Relaxed structures: Fm-3m Rh(111) on Pm-3m NbRh3(111)

4 cells of Rh(111) on 1 of NbRh3(111), with [01-1] along [10-1]; the film is strained by +1.7% and +1.7% in the plane and −0.7% along its normal. The learned potential PET-MAD placed the film on the substrate, for up to three pairs of terminations. DFT then relaxed up to 6 Å on each side of the interface, with the rest of the substrate held and the rest of the film rigid, and the same atoms of each slab alone.

The interface (Nb6Rh42), relaxed in r2SCAN+rVV10:
48
Lattice="5.4584 0 0 -2.7292 4.7271 0 0 0 38.4" pbc="T T F"
Rh 0.001 1.598 7.197
Rh -1.35 3.929 7.195
Rh 1.344 3.933 7.195
Nb 2.73 1.577 7.295
Nb -0.005 3.155 9.298
Rh 1.36 0.788 9.402
Rh 4.095 0.787 9.402
Rh 2.728 3.155 9.402
Nb 0 0 11.622
Rh 2.729 0 11.622
Rh -1.365 2.364 11.622
Rh 1.365 2.364 11.622
Rh -0.001 1.575 13.834
Nb 2.733 1.574 13.806
Rh -1.362 3.938 13.838
Rh 1.364 3.939 13.834
Rh 1.363 0.789 16.051
Rh 4.099 0.784 16.051
Nb 0 3.151 16.097
Rh 2.727 3.151 16.051
Rh 2.736 0.009 18.263
Rh 1.381 2.354 18.267
Rh 4.088 2.352 18.263
Nb -2.722 4.722 18.253
Rh 1.37 0.775 20.448
Rh 0.011 3.144 20.434
Rh 2.743 3.152 20.448
Rh 4.11 0.778 20.45
Rh -0.007 1.581 22.615
Rh -1.364 3.938 22.611
Rh 1.355 3.941 22.615
Rh 2.72 1.58 22.682
Rh 5.456 0 24.788
Rh -1.363 2.364 24.795
Rh 1.36 2.366 24.793
Rh 0 4.726 24.795
Rh 1.361 0.789 26.968
Rh 4.09 0.789 26.968
Rh -0.003 3.153 26.968
Rh 2.726 3.153 26.968
Rh -0.002 1.572 29.116
Rh 2.728 1.572 29.116
Rh -1.366 3.936 29.116
Rh 1.363 3.936 29.116
Rh 1.364 2.362 31.227
Rh 4.094 2.362 31.227
Rh 0 4.726 31.227
Rh 2.729 4.726 31.227

The strained slab of Fm-3m Rh(111) alone (Rh24), relaxed in r2SCAN+rVV10:
24
Lattice="5.4584 0 0 -2.7292 4.7271 0 0 0 24" pbc="T T F"
Rh 1.367 0.785 6.649
Rh 4.097 0.783 6.649
Rh 0.001 3.148 6.649
Rh 2.733 3.148 6.649
Rh 0 1.573 8.759
Rh 2.73 1.572 8.76
Rh -1.366 3.936 8.76
Rh 1.363 3.935 8.759
Rh 1.366 2.362 10.906
Rh 4.094 2.361 10.906
Rh -2.728 4.726 10.907
Rh 0.001 4.725 10.906
Rh 1.366 0.788 13.092
Rh 4.096 0.788 13.092
Rh 0.002 3.151 13.092
Rh 2.731 3.151 13.092
Rh 0.003 1.571 15.241
Rh 2.733 1.571 15.241
Rh -1.361 3.934 15.241
Rh 1.368 3.934 15.241
Rh -1.36 2.361 17.351
Rh 1.369 2.361 17.351
Rh -2.724 4.724 17.351
Rh 0.005 4.724 17.351
